Relaxed structures from a DFT study of an adlayer of CH2CHCH2 on Ir(111)

They can include metastable forms and reference structures, such as a clean host or a free molecule. Learned potentials proposed many of the starting structures, and made any amorphous part.

A slab (C12H20Ir96), relaxed in rev-vdW-DF2 with the first 64 atoms held:
128
Lattice="10.9144 0 0 -5.4572 9.4522 0 0 0 30" pbc="T T F"
Ir 1.364 0.788 6
Ir 4.093 0.788 6
Ir 6.822 0.788 6
Ir 9.55 0.788 6
Ir 0 3.151 6
Ir 2.729 3.151 6
Ir 5.457 3.151 6
Ir 8.186 3.151 6
Ir -1.364 5.514 6
Ir 1.364 5.514 6
Ir 4.093 5.514 6
Ir 6.822 5.514 6
Ir -2.729 7.877 6
Ir 0 7.877 6
Ir 2.729 7.877 6
Ir 5.457 7.877 6
Ir 0 0 8.228
Ir 2.729 0 8.228
Ir 5.457 0 8.228
Ir 8.186 0 8.228
Ir -1.364 2.363 8.228
Ir 1.364 2.363 8.228
Ir 4.093 2.363 8.228
Ir 6.822 2.363 8.228
Ir -2.729 4.726 8.228
Ir 0 4.726 8.228
Ir 2.729 4.726 8.228
Ir 5.457 4.726 8.228
Ir -4.093 7.089 8.228
Ir -1.364 7.089 8.228
Ir 1.364 7.089 8.228
Ir 4.093 7.089 8.228
Ir 0 1.575 10.456
Ir 2.729 1.575 10.456
Ir 5.457 1.575 10.456
Ir 8.186 1.575 10.456
Ir -1.364 3.938 10.456
Ir 1.364 3.938 10.456
Ir 4.093 3.938 10.456
Ir 6.822 3.938 10.456
Ir -2.729 6.301 10.456
Ir 0 6.301 10.456
Ir 2.729 6.301 10.456
Ir 5.457 6.301 10.456
Ir -4.093 8.665 10.456
Ir -1.364 8.665 10.456
Ir 1.364 8.665 10.456
Ir 4.093 8.665 10.456
Ir 1.364 0.788 12.684
Ir 4.093 0.788 12.684
Ir 6.822 0.788 12.684
Ir 9.55 0.788 12.684
Ir 0 3.151 12.684
Ir 2.729 3.151 12.684
Ir 5.457 3.151 12.684
Ir 8.186 3.151 12.684
Ir -1.364 5.514 12.684
Ir 1.364 5.514 12.684
Ir 4.093 5.514 12.684
Ir 6.822 5.514 12.684
Ir -2.729 7.877 12.684
Ir 0 7.877 12.684
Ir 2.729 7.877 12.684
Ir 5.457 7.877 12.684
Ir -1.35 2.357 14.897
Ir 1.378 2.352 14.909
Ir 4.105 2.37 14.904
Ir 6.826 2.369 14.905
Ir -2.713 4.722 14.934
Ir 0.012 4.712 14.911
Ir 2.735 4.723 14.937
Ir 5.463 4.727 14.902
Ir -4.079 7.084 14.904
Ir -1.351 7.079 14.916
Ir 1.366 7.085 14.908
Ir 4.092 7.086 14.913
Ir -5.448 9.439 14.929
Ir -2.717 9.442 14.905
Ir 0.006 9.45 14.932
Ir 2.728 9.443 14.896
Ir 2.786 1.552 17.028
Ir 8.2 1.569 17.012
Ir 0.022 6.251 17.044
Ir 5.469 6.322 17.03
Ir -2.742 6.312 17.148
Ir -4.05 8.669 17.147
Ir 0.015 1.546 17.156
Ir 5.487 1.603 17.164
Ir -1.339 3.893 17.155
Ir 1.374 3.888 17.159
Ir 4.1 3.949 17.182
Ir 6.842 3.944 17.173
Ir 2.75 6.32 17.158
Ir -1.347 8.618 17.152
Ir 1.359 8.67 17.162
Ir 4.065 8.674 17.154
C 0.024 0.682 19.154
C 5.903 1.135 19.201
C 1.973 3.731 19.199
C -1.928 3.762 19.198
C 3.311 4.392 19.179
C 7.627 4.381 19.167
C -3.224 5.87 19.181
C 3.205 5.879 19.196
C -0.695 8.385 19.172
C 0.611 9.102 19.165
C -4.191 9.309 19.174
C 4.249 9.292 19.187
H 2.158 0.425 19.478
H 8.813 0.386 19.523
H 2.008 2.686 19.535
H 8.989 2.721 19.549
H 6.74 6.334 19.483
H 4.135 6.371 19.513
H -0.595 7.324 19.451
H 6.797 1.667 19.557
H 5.02 1.471 19.773
H 0.022 1.58 19.799
H 4.088 3.947 19.826
H 6.862 3.918 19.817
H -1.185 4.347 19.768
H 1.209 4.286 19.771
H -2.4 6.286 19.786
H 2.354 6.267 19.784
H -4.265 8.391 19.783
H 4.357 8.369 19.781
H 1.403 8.68 19.809
H -1.479 8.859 19.79

A slab (C12H20Ir96), relaxed in rev-vdW-DF2 with the first 64 atoms held:
128
Lattice="10.9144 0 0 -5.4572 9.4522 0 0 0 30" pbc="T T F"
Ir 1.364 0.788 6
Ir 4.093 0.788 6
Ir 6.822 0.788 6
Ir 9.55 0.788 6
Ir 0 3.151 6
Ir 2.729 3.151 6
Ir 5.457 3.151 6
Ir 8.186 3.151 6
Ir -1.364 5.514 6
Ir 1.364 5.514 6
Ir 4.093 5.514 6
Ir 6.822 5.514 6
Ir -2.729 7.877 6
Ir 0 7.877 6
Ir 2.729 7.877 6
Ir 5.457 7.877 6
Ir 0 0 8.228
Ir 2.729 0 8.228
Ir 5.457 0 8.228
Ir 8.186 0 8.228
Ir -1.364 2.363 8.228
Ir 1.364 2.363 8.228
Ir 4.093 2.363 8.228
Ir 6.822 2.363 8.228
Ir -2.729 4.726 8.228
Ir 0 4.726 8.228
Ir 2.729 4.726 8.228
Ir 5.457 4.726 8.228
Ir -4.093 7.089 8.228
Ir -1.364 7.089 8.228
Ir 1.364 7.089 8.228
Ir 4.093 7.089 8.228
Ir 0 1.575 10.456
Ir 2.729 1.575 10.456
Ir 5.457 1.575 10.456
Ir 8.186 1.575 10.456
Ir -1.364 3.938 10.456
Ir 1.364 3.938 10.456
Ir 4.093 3.938 10.456
Ir 6.822 3.938 10.456
Ir -2.729 6.301 10.456
Ir 0 6.301 10.456
Ir 2.729 6.301 10.456
Ir 5.457 6.301 10.456
Ir -4.093 8.665 10.456
Ir -1.364 8.665 10.456
Ir 1.364 8.665 10.456
Ir 4.093 8.665 10.456
Ir 1.364 0.788 12.684
Ir 4.093 0.788 12.684
Ir 6.822 0.788 12.684
Ir 9.55 0.788 12.684
Ir 0 3.151 12.684
Ir 2.729 3.151 12.684
Ir 5.457 3.151 12.684
Ir 8.186 3.151 12.684
Ir -1.364 5.514 12.684
Ir 1.364 5.514 12.684
Ir 4.093 5.514 12.684
Ir 6.822 5.514 12.684
Ir -2.729 7.877 12.684
Ir 0 7.877 12.684
Ir 2.729 7.877 12.684
Ir 5.457 7.877 12.684
Ir 5.462 0.004 14.901
Ir -1.364 2.36 14.882
Ir 1.376 2.363 14.926
Ir 4.098 2.355 14.899
Ir 6.825 2.36 14.917
Ir -2.727 4.724 14.911
Ir 0.01 4.72 14.936
Ir 2.721 4.715 14.891
Ir 5.466 4.733 14.934
Ir -4.08 7.076 14.908
Ir -1.366 7.083 14.926
Ir 1.353 7.08 14.88
Ir 4.107 7.084 14.928
Ir -5.444 9.436 14.886
Ir -2.718 9.448 14.932
Ir 2.749 9.445 14.924
Ir -0.024 1.556 17.036
Ir -1.381 3.88 17.042
Ir 4.072 3.951 17.025
Ir 1.378 8.622 17.024
Ir 5.479 1.572 17.142
Ir -2.713 6.253 17.145
Ir 2.684 6.283 17.055
Ir -4.063 8.658 17.05
Ir -1.331 8.683 17.141
Ir 2.721 1.55 17.154
Ir 8.204 1.542 17.16
Ir 6.802 3.934 17.153
Ir -0.001 6.322 17.188
Ir 5.448 6.271 17.18
Ir 4.083 8.665 17.173
Ir 1.339 3.932 17.295
C 6.213 1.973 19.142
C 7.554 1.334 19.174
C 6.317 3.455 19.173
C -2.091 6.085 19.182
C -0.787 6.804 19.172
C -0.966 8.284 19.193
C 2.529 1.794 19.256
C 2.304 3.242 19.303
C 5.37 6.379 19.318
C 5.437 7.807 19.255
H -4.483 8.281 19.349
C 4.276 8.647 19.305
C 1.032 3.867 19.429
H 7.509 0.279 19.473
H 3.185 3.866 19.496
H 5.382 3.931 19.49
H -2.006 5.032 19.492
H 1.671 1.213 19.626
H -0.08 8.821 19.557
H 9.904 0.217 19.657
H 3.461 1.479 19.739
H 0.174 3.24 19.694
H 6.242 5.874 19.731
H 4.415 5.984 19.685
H 3.39 8.172 19.742
H -1.861 8.613 19.748
H 5.451 1.525 19.804
H 8.294 1.87 19.798
H 7.156 3.832 19.785
H 1.007 4.874 19.846
H -0.006 6.421 19.85
H -2.856 6.593 19.795

A slab (C15H25Ir96), relaxed in rev-vdW-DF2 with the first 64 atoms held:
136
Lattice="10.9144 0 0 -5.4572 9.4522 0 0 0 30" pbc="T T F"
Ir 1.364 0.788 6
Ir 4.093 0.788 6
Ir 6.822 0.788 6
Ir 9.55 0.788 6
Ir 0 3.151 6
Ir 2.729 3.151 6
Ir 5.457 3.151 6
Ir 8.186 3.151 6
Ir -1.364 5.514 6
Ir 1.364 5.514 6
Ir 4.093 5.514 6
Ir 6.822 5.514 6
Ir -2.729 7.877 6
Ir 0 7.877 6
Ir 2.729 7.877 6
Ir 5.457 7.877 6
Ir 0 0 8.228
Ir 2.729 0 8.228
Ir 5.457 0 8.228
Ir 8.186 0 8.228
Ir -1.364 2.363 8.228
Ir 1.364 2.363 8.228
Ir 4.093 2.363 8.228
Ir 6.822 2.363 8.228
Ir -2.729 4.726 8.228
Ir 0 4.726 8.228
Ir 2.729 4.726 8.228
Ir 5.457 4.726 8.228
Ir -4.093 7.089 8.228
Ir -1.364 7.089 8.228
Ir 1.364 7.089 8.228
Ir 4.093 7.089 8.228
Ir 0 1.575 10.456
Ir 2.729 1.575 10.456
Ir 5.457 1.575 10.456
Ir 8.186 1.575 10.456
Ir -1.364 3.938 10.456
Ir 1.364 3.938 10.456
Ir 4.093 3.938 10.456
Ir 6.822 3.938 10.456
Ir -2.729 6.301 10.456
Ir 0 6.301 10.456
Ir 2.729 6.301 10.456
Ir 5.457 6.301 10.456
Ir -4.093 8.665 10.456
Ir -1.364 8.665 10.456
Ir 1.364 8.665 10.456
Ir 4.093 8.665 10.456
Ir 1.364 0.788 12.684
Ir 4.093 0.788 12.684
Ir 6.822 0.788 12.684
Ir 9.55 0.788 12.684
Ir 0 3.151 12.684
Ir 2.729 3.151 12.684
Ir 5.457 3.151 12.684
Ir 8.186 3.151 12.684
Ir -1.364 5.514 12.684
Ir 1.364 5.514 12.684
Ir 4.093 5.514 12.684
Ir 6.822 5.514 12.684
Ir -2.729 7.877 12.684
Ir 0 7.877 12.684
Ir 2.729 7.877 12.684
Ir 5.457 7.877 12.684
Ir 2.724 0 14.925
Ir 5.489 0.01 14.914
Ir -1.358 2.355 14.887
Ir 1.392 2.361 14.91
Ir 4.115 2.36 14.946
Ir 0.017 4.748 14.934
Ir 2.721 4.709 14.908
Ir 5.459 4.7 14.907
Ir 8.183 4.715 14.883
Ir -1.351 7.101 14.892
Ir 1.366 7.093 14.909
Ir 4.101 7.078 14.896
Ir 6.816 7.089 14.905
Ir 5.459 9.429 14.885
Ir 8.198 0 14.952
Ir 6.825 2.337 14.962
Ir 0.043 1.525 16.986
Ir -1.368 3.95 17.05
Ir -2.684 6.299 17.008
Ir 2.726 6.278 17.015
Ir -1.337 8.653 17.019
Ir 2.728 1.591 17.147
Ir 6.86 3.96 17.111
Ir 5.467 6.259 17.107
Ir 4.125 8.617 17.134
Ir 5.503 1.586 17.225
Ir 8.272 1.594 17.193
Ir 1.31 3.891 17.206
Ir 4.05 3.972 17.151
Ir 1.399 8.648 17.16
Ir 0.002 6.321 17.325
Ir -4.051 8.621 17.289
C -1.125 3.442 19.076
C 6.774 4.673 19.112
C 5.513 5.464 19.113
C 4.348 0.981 19.235
C 3.039 1.611 19.246
C 9.013 2.167 19.161
C 0.379 3.459 19.162
C 4.247 4.684 19.155
C 1.346 8.19 19.24
C 4.529 8.51 19.218
H 7.643 5.319 19.332
C 0.841 6.809 19.298
C -4.989 8.968 19.276
H -1.098 9.34 19.345
C 5.584 1.666 19.362
H 3.397 5.327 19.44
C -0.553 6.557 19.401
C -3.795 8.195 19.385
H 0.562 0.578 19.524
H 0.792 2.513 19.53
H 9.612 1.359 19.585
H 3.024 2.635 19.616
H 1.535 6.026 19.614
H -3.839 7.138 19.621
H -1.217 7.405 19.58
H 4.337 7.505 19.596
H 6.454 1.123 19.721
H 5.528 2.682 19.732
H -1.621 4.229 19.651
H 2.336 8.285 19.681
H 3.857 9.211 19.718
H 2.279 1.021 19.754
H 8.102 2.288 19.762
H 6.822 3.824 19.811
H 0.758 4.269 19.803
H 5.522 6.31 19.812
H -2.92 8.679 19.817
H 0.656 8.859 19.758
H 4.261 3.839 19.859
H -0.89 5.646 19.883

A slab (C15H25Ir96), relaxed in rev-vdW-DF2 with the first 64 atoms held:
136
Lattice="10.9144 0 0 -5.4572 9.4522 0 0 0 30" pbc="T T F"
Ir 1.364 0.788 6
Ir 4.093 0.788 6
Ir 6.822 0.788 6
Ir 9.55 0.788 6
Ir 0 3.151 6
Ir 2.729 3.151 6
Ir 5.457 3.151 6
Ir 8.186 3.151 6
Ir -1.364 5.514 6
Ir 1.364 5.514 6
Ir 4.093 5.514 6
Ir 6.822 5.514 6
Ir -2.729 7.877 6
Ir 0 7.877 6
Ir 2.729 7.877 6
Ir 5.457 7.877 6
Ir 0 0 8.228
Ir 2.729 0 8.228
Ir 5.457 0 8.228
Ir 8.186 0 8.228
Ir -1.364 2.363 8.228
Ir 1.364 2.363 8.228
Ir 4.093 2.363 8.228
Ir 6.822 2.363 8.228
Ir -2.729 4.726 8.228
Ir 0 4.726 8.228
Ir 2.729 4.726 8.228
Ir 5.457 4.726 8.228
Ir -4.093 7.089 8.228
Ir -1.364 7.089 8.228
Ir 1.364 7.089 8.228
Ir 4.093 7.089 8.228
Ir 0 1.575 10.456
Ir 2.729 1.575 10.456
Ir 5.457 1.575 10.456
Ir 8.186 1.575 10.456
Ir -1.364 3.938 10.456
Ir 1.364 3.938 10.456
Ir 4.093 3.938 10.456
Ir 6.822 3.938 10.456
Ir -2.729 6.301 10.456
Ir 0 6.301 10.456
Ir 2.729 6.301 10.456
Ir 5.457 6.301 10.456
Ir -4.093 8.665 10.456
Ir -1.364 8.665 10.456
Ir 1.364 8.665 10.456
Ir 4.093 8.665 10.456
Ir 1.364 0.788 12.684
Ir 4.093 0.788 12.684
Ir 6.822 0.788 12.684
Ir 9.55 0.788 12.684
Ir 0 3.151 12.684
Ir 2.729 3.151 12.684
Ir 5.457 3.151 12.684
Ir 8.186 3.151 12.684
Ir -1.364 5.514 12.684
Ir 1.364 5.514 12.684
Ir 4.093 5.514 12.684
Ir 6.822 5.514 12.684
Ir -2.729 7.877 12.684
Ir 0 7.877 12.684
Ir 2.729 7.877 12.684
Ir 5.457 7.877 12.684
Ir 5.477 0.015 14.915
Ir 1.389 2.341 14.895
Ir 4.11 2.355 14.938
Ir 6.835 2.352 14.946
Ir 9.549 2.351 14.904
Ir -2.699 4.699 14.926
Ir 0 4.745 14.917
Ir 2.731 4.716 14.884
Ir 5.47 4.707 14.899
Ir -1.36 7.096 14.889
Ir 1.355 7.105 14.904
Ir 4.105 7.092 14.884
Ir 6.82 7.085 14.908
Ir -2.743 9.449 14.925
Ir 5.456 9.438 14.899
Ir 2.728 9.451 14.953
Ir 0.035 1.533 17.003
Ir 1.391 3.945 17.026
Ir -2.7 6.304 17.024
Ir 2.719 6.296 17
Ir -1.367 8.653 17.022
Ir 5.486 1.61 17.138
Ir 4.048 3.983 17.127
Ir 6.85 3.971 17.122
Ir 5.452 6.27 17.096
Ir 4.094 8.625 17.122
Ir 2.736 1.58 17.241
Ir 8.211 1.58 17.183
Ir 1.361 8.646 17.173
Ir -1.316 3.898 17.255
Ir -0.02 6.314 17.284
Ir -4.088 8.628 17.314
C 4.134 4.724 19.124
C 6.636 4.681 19.119
C 5.401 5.497 19.099
C 3.922 1.073 19.249
C 5.248 1.651 19.234
C 8.522 2.028 19.248
H 0.273 2.423 19.203
C -0.262 3.377 19.163
C 1.191 8.164 19.247
C 4.384 8.453 19.211
C -1.679 3.326 19.302
C -0.69 6.514 19.348
C 0.708 6.769 19.293
C -5.152 8.935 19.294
C 2.689 1.776 19.381
H 7.494 5.32 19.382
H 3.275 5.376 19.369
C -3.923 8.224 19.424
H -1.56 9.437 19.383
H 0.345 0.546 19.542
H -1.353 7.367 19.509
H 5.301 2.661 19.626
H 0.305 4.192 19.617
H 1.398 5.993 19.64
H 4.184 7.441 19.559
H 6.01 1.018 19.686
H 9.136 1.248 19.707
H 2.716 2.82 19.686
H -3.918 7.163 19.653
H 0.444 8.815 19.712
H 3.696 9.139 19.704
H 1.872 1.228 19.844
H 7.559 2.071 19.763
H 6.624 3.819 19.805
H -1.061 5.596 19.795
H 5.423 6.334 19.807
H 2.149 8.296 19.752
H 4.132 3.899 19.852
H -2.156 4.132 19.857
H -3.108 8.755 19.913

A slab (C15H25Ir96), relaxed in rev-vdW-DF2 with the first 64 atoms held:
136
Lattice="10.9144 0 0 -5.4572 9.4522 0 0 0 30" pbc="T T F"
Ir 1.364 0.788 6
Ir 4.093 0.788 6
Ir 6.822 0.788 6
Ir 9.55 0.788 6
Ir 0 3.151 6
Ir 2.729 3.151 6
Ir 5.457 3.151 6
Ir 8.186 3.151 6
Ir -1.364 5.514 6
Ir 1.364 5.514 6
Ir 4.093 5.514 6
Ir 6.822 5.514 6
Ir -2.729 7.877 6
Ir 0 7.877 6
Ir 2.729 7.877 6
Ir 5.457 7.877 6
Ir 0 0 8.228
Ir 2.729 0 8.228
Ir 5.457 0 8.228
Ir 8.186 0 8.228
Ir -1.364 2.363 8.228
Ir 1.364 2.363 8.228
Ir 4.093 2.363 8.228
Ir 6.822 2.363 8.228
Ir -2.729 4.726 8.228
Ir 0 4.726 8.228
Ir 2.729 4.726 8.228
Ir 5.457 4.726 8.228
Ir -4.093 7.089 8.228
Ir -1.364 7.089 8.228
Ir 1.364 7.089 8.228
Ir 4.093 7.089 8.228
Ir 0 1.575 10.456
Ir 2.729 1.575 10.456
Ir 5.457 1.575 10.456
Ir 8.186 1.575 10.456
Ir -1.364 3.938 10.456
Ir 1.364 3.938 10.456
Ir 4.093 3.938 10.456
Ir 6.822 3.938 10.456
Ir -2.729 6.301 10.456
Ir 0 6.301 10.456
Ir 2.729 6.301 10.456
Ir 5.457 6.301 10.456
Ir -4.093 8.665 10.456
Ir -1.364 8.665 10.456
Ir 1.364 8.665 10.456
Ir 4.093 8.665 10.456
Ir 1.364 0.788 12.684
Ir 4.093 0.788 12.684
Ir 6.822 0.788 12.684
Ir 9.55 0.788 12.684
Ir 0 3.151 12.684
Ir 2.729 3.151 12.684
Ir 5.457 3.151 12.684
Ir 8.186 3.151 12.684
Ir -1.364 5.514 12.684
Ir 1.364 5.514 12.684
Ir 4.093 5.514 12.684
Ir 6.822 5.514 12.684
Ir -2.729 7.877 12.684
Ir 0 7.877 12.684
Ir 2.729 7.877 12.684
Ir 5.457 7.877 12.684
Ir 2.752 0.012 14.93
Ir 5.477 0.016 14.917
Ir 6.829 2.346 14.946
Ir 9.548 2.339 14.88
Ir 1.389 2.358 14.897
Ir 4.096 2.371 14.937
Ir -0.004 4.717 14.894
Ir 2.719 4.692 14.937
Ir 5.467 4.696 14.91
Ir 8.173 4.741 14.915
Ir -4.069 7.105 14.884
Ir -1.372 7.108 14.916
Ir 1.372 7.098 14.881
Ir 4.101 7.079 14.882
Ir 5.466 9.434 14.922
Ir 8.205 0.009 14.962
Ir 0.005 1.525 17.024
Ir -1.359 3.923 17.002
Ir 0.018 6.273 17.011
Ir 2.722 6.285 17.049
Ir 5.53 6.284 16.982
Ir 2.726 1.609 17.146
Ir 1.376 8.611 17.104
Ir -4.048 8.664 17.147
Ir -1.312 8.692 17.133
Ir 5.44 1.585 17.15
Ir 6.823 3.922 17.155
Ir 4.129 4.007 17.2
Ir 4.132 8.573 17.189
Ir 8.25 1.522 17.269
Ir 1.292 3.939 17.284
Ir -2.68 6.292 17.291
C 1.053 2.756 19.141
C 4.091 5.035 19.142
C 3.299 6.313 19.075
C 0.739 8.247 19.101
C -0.513 9.046 19.128
C 5.242 1.047 19.186
C 2.311 2.009 19.21
H 0.13 2.149 19.21
C 8.33 2.822 19.192
H -1.67 3.442 19.242
C 7.077 3.581 19.241
C 3.982 7.643 19.162
C -3.752 8.322 19.22
C -3.487 6.877 19.276
H 0.569 7.172 19.298
C 8.536 1.424 19.391
C 0.948 4.156 19.398
C -2.19 6.293 19.388
H 5.121 5.183 19.486
H 6.572 6.247 19.536
H 3.102 2.628 19.635
H 6.223 3.043 19.645
H 2.365 6.291 19.648
H -1.342 6.923 19.634
H 4.982 7.558 19.59
H -2.898 8.896 19.561
H 9.541 1.094 19.663
H 6.193 1.233 19.682
H 4.478 1.638 19.685
H -0.025 4.579 19.652
H 3.402 8.364 19.75
H 2.22 1.075 19.769
H 3.632 4.287 19.806
H 7.182 4.532 19.763
H -2.106 5.295 19.815
H -4.65 8.646 19.759
H 1.525 8.593 19.792
H 7.766 0.84 19.892
H 1.775 4.626 19.926
H -1.271 8.714 19.855

A slab (C15H25Ir96), relaxed in rev-vdW-DF2 with the first 64 atoms held:
136
Lattice="10.9144 0 0 -5.4572 9.4522 0 0 0 30" pbc="T T F"
Ir 1.364 0.788 6
Ir 4.093 0.788 6
Ir 6.822 0.788 6
Ir 9.55 0.788 6
Ir 0 3.151 6
Ir 2.729 3.151 6
Ir 5.457 3.151 6
Ir 8.186 3.151 6
Ir -1.364 5.514 6
Ir 1.364 5.514 6
Ir 4.093 5.514 6
Ir 6.822 5.514 6
Ir -2.729 7.877 6
Ir 0 7.877 6
Ir 2.729 7.877 6
Ir 5.457 7.877 6
Ir 0 0 8.228
Ir 2.729 0 8.228
Ir 5.457 0 8.228
Ir 8.186 0 8.228
Ir -1.364 2.363 8.228
Ir 1.364 2.363 8.228
Ir 4.093 2.363 8.228
Ir 6.822 2.363 8.228
Ir -2.729 4.726 8.228
Ir 0 4.726 8.228
Ir 2.729 4.726 8.228
Ir 5.457 4.726 8.228
Ir -4.093 7.089 8.228
Ir -1.364 7.089 8.228
Ir 1.364 7.089 8.228
Ir 4.093 7.089 8.228
Ir 0 1.575 10.456
Ir 2.729 1.575 10.456
Ir 5.457 1.575 10.456
Ir 8.186 1.575 10.456
Ir -1.364 3.938 10.456
Ir 1.364 3.938 10.456
Ir 4.093 3.938 10.456
Ir 6.822 3.938 10.456
Ir -2.729 6.301 10.456
Ir 0 6.301 10.456
Ir 2.729 6.301 10.456
Ir 5.457 6.301 10.456
Ir -4.093 8.665 10.456
Ir -1.364 8.665 10.456
Ir 1.364 8.665 10.456
Ir 4.093 8.665 10.456
Ir 1.364 0.788 12.684
Ir 4.093 0.788 12.684
Ir 6.822 0.788 12.684
Ir 9.55 0.788 12.684
Ir 0 3.151 12.684
Ir 2.729 3.151 12.684
Ir 5.457 3.151 12.684
Ir 8.186 3.151 12.684
Ir -1.364 5.514 12.684
Ir 1.364 5.514 12.684
Ir 4.093 5.514 12.684
Ir 6.822 5.514 12.684
Ir -2.729 7.877 12.684
Ir 0 7.877 12.684
Ir 2.729 7.877 12.684
Ir 5.457 7.877 12.684
Ir 5.474 0.008 14.905
Ir 6.835 2.345 14.947
Ir 9.548 2.334 14.908
Ir 1.361 2.356 14.907
Ir 4.109 2.375 14.907
Ir -2.726 4.73 14.936
Ir -0.007 4.71 14.88
Ir 2.732 4.715 14.913
Ir 5.484 4.698 14.919
Ir -4.076 7.099 14.893
Ir -1.371 7.096 14.902
Ir 1.372 7.103 14.879
Ir 4.106 7.092 14.887
Ir -2.726 9.45 14.896
Ir 0.006 0.014 14.992
Ir 8.217 0.006 14.956
Ir 2.747 1.595 17.018
Ir -1.328 3.927 17.019
Ir 0.016 6.268 17.003
Ir 2.699 6.299 17.047
Ir 5.522 6.289 16.992
Ir 5.403 1.584 17.144
Ir 1.373 3.94 17.132
Ir -4.036 8.647 17.143
Ir 1.358 8.621 17.111
Ir -1.334 8.672 17.108
Ir 8.194 1.512 17.164
Ir 6.804 3.915 17.187
Ir 4.095 4.007 17.185
Ir 4.096 8.578 17.203
Ir 0.061 1.563 17.322
Ir -2.668 6.272 17.3
C 4.052 5.114 19.11
C 3.201 6.343 19.088
C 0.693 8.363 19.112
C -0.634 9.035 19.109
C 4.88 1.069 19.152
C 7.914 2.992 19.234
C 1.171 3.854 19.238
C 3.871 7.686 19.186
C -3.739 8.312 19.224
C 8.141 1.579 19.287
H 8.789 3.636 19.284
C 6.694 3.715 19.323
C -3.428 6.886 19.278
C 0.581 1.421 19.408
H 3.91 1.513 19.44
C 0.199 2.777 19.351
H 5.081 5.365 19.378
C -2.163 6.244 19.398
H 0.597 7.29 19.353
H 6.611 6.288 19.535
H 1.645 1.229 19.558
H 5.797 3.198 19.646
H 0.799 4.811 19.624
H -1.269 6.815 19.629
H 4.864 7.603 19.641
H -2.965 8.972 19.611
H 7.326 0.989 19.691
H 9.102 1.273 19.696
H -0.781 3.028 19.728
H 2.133 3.583 19.685
H 2.274 6.26 19.667
H -4.677 8.521 19.735
H 5.639 1.451 19.849
H 3.709 4.325 19.796
H 6.808 4.681 19.808
H 3.277 8.414 19.753
H -1.351 8.6 19.817
H 1.435 8.786 19.807
H -0.075 0.719 19.926
H -2.147 5.255 19.855

A slab (C18H30Ir96), relaxed in rev-vdW-DF2 with the first 64 atoms held:
144
Lattice="10.9144 0 0 -5.4572 9.4522 0 0 0 30" pbc="T T F"
Ir 1.364 0.788 6
Ir 4.093 0.788 6
Ir 6.822 0.788 6
Ir 9.55 0.788 6
Ir 0 3.151 6
Ir 2.729 3.151 6
Ir 5.457 3.151 6
Ir 8.186 3.151 6
Ir -1.364 5.514 6
Ir 1.364 5.514 6
Ir 4.093 5.514 6
Ir 6.822 5.514 6
Ir -2.729 7.877 6
Ir 0 7.877 6
Ir 2.729 7.877 6
Ir 5.457 7.877 6
Ir 0 0 8.228
Ir 2.729 0 8.228
Ir 5.457 0 8.228
Ir 8.186 0 8.228
Ir -1.364 2.363 8.228
Ir 1.364 2.363 8.228
Ir 4.093 2.363 8.228
Ir 6.822 2.363 8.228
Ir -2.729 4.726 8.228
Ir 0 4.726 8.228
Ir 2.729 4.726 8.228
Ir 5.457 4.726 8.228
Ir -4.093 7.089 8.228
Ir -1.364 7.089 8.228
Ir 1.364 7.089 8.228
Ir 4.093 7.089 8.228
Ir 0 1.575 10.456
Ir 2.729 1.575 10.456
Ir 5.457 1.575 10.456
Ir 8.186 1.575 10.456
Ir -1.364 3.938 10.456
Ir 1.364 3.938 10.456
Ir 4.093 3.938 10.456
Ir 6.822 3.938 10.456
Ir -2.729 6.301 10.456
Ir 0 6.301 10.456
Ir 2.729 6.301 10.456
Ir 5.457 6.301 10.456
Ir -4.093 8.665 10.456
Ir -1.364 8.665 10.456
Ir 1.364 8.665 10.456
Ir 4.093 8.665 10.456
Ir 1.364 0.788 12.684
Ir 4.093 0.788 12.684
Ir 6.822 0.788 12.684
Ir 9.55 0.788 12.684
Ir 0 3.151 12.684
Ir 2.729 3.151 12.684
Ir 5.457 3.151 12.684
Ir 8.186 3.151 12.684
Ir -1.364 5.514 12.684
Ir 1.364 5.514 12.684
Ir 4.093 5.514 12.684
Ir 6.822 5.514 12.684
Ir -2.729 7.877 12.684
Ir 0 7.877 12.684
Ir 2.729 7.877 12.684
Ir 5.457 7.877 12.684
Ir 0.013 0.015 14.927
Ir 8.201 0.014 14.914
Ir 6.818 2.349 14.885
Ir 1.355 2.353 14.93
Ir 4.08 2.358 14.905
Ir -2.705 4.729 14.893
Ir 0.005 4.726 14.932
Ir 2.723 4.726 14.917
Ir 5.46 4.721 14.883
Ir -4.085 7.097 14.908
Ir -1.345 7.085 14.921
Ir 1.384 7.061 14.92
Ir 4.098 7.083 14.911
Ir -2.714 9.442 14.922
Ir 0 9.443 14.897
Ir -1.352 2.352 14.963
Ir 6.816 3.914 16.974
Ir 1.411 8.654 17.021
Ir 4.111 8.655 17.049
Ir 2.73 1.538 17.103
Ir 5.419 1.581 17.131
Ir -1.391 3.935 17.136
Ir 1.369 3.917 17.065
Ir 4.11 3.942 17.105
Ir -2.721 6.332 17.104
Ir 5.491 6.25 17.102
Ir -1.29 8.636 17.136
Ir -4.082 8.667 17.112
Ir 8.145 1.535 17.248
Ir 2.803 6.303 17.218
Ir 0.026 1.585 17.31
Ir 0.037 6.258 17.262
C 6.29 5.883 19.045
C 3.264 1.487 19.135
C 4.61 2.089 19.12
C -3.463 6.774 19.089
C -3.947 8.168 19.149
C 7.859 2.676 19.166
C 4.389 3.55 19.157
C -2.015 3.707 19.162
H 6.588 4.851 19.237
C 0.237 7.313 19.211
C -0.765 8.377 19.199
H 6.836 3.039 19.298
C 3.076 6.32 19.347
C 7.995 1.278 19.377
C -0.101 5.949 19.384
H 1.258 7.632 19.397
H 1.222 0.991 19.532
C 0.194 1.31 19.504
H -2.428 4.641 19.543
H 10.5 0.407 19.611
H 3.216 0.503 19.577
H 2.546 2.151 19.614
H 3.437 3.803 19.64
H 5.181 4.115 19.637
H 3.857 5.617 19.614
H 5.953 8.216 19.559
H 2.874 8.496 19.649
H -0.339 9.303 19.587
H 7.095 0.739 19.685
H -1.09 3.462 19.676
H 0.616 5.213 19.75
H -1.109 5.744 19.716
H 2.152 5.871 19.723
H 5.484 6.17 19.733
H -3.311 8.846 19.714
H 8.909 0.883 19.796
H 5.352 1.688 19.834
H -2.67 6.509 19.805
H -1.663 8.106 19.756
C 3.348 7.6 20.048
C -0.045 2.179 20.685
H 1.83 3.2 20.964
H -1.022 2.067 21.172
C 4.095 7.728 21.157
C 0.821 2.992 21.322
H 4.584 6.87 21.627
H 4.228 8.695 21.647
H 0.528 3.494 22.246
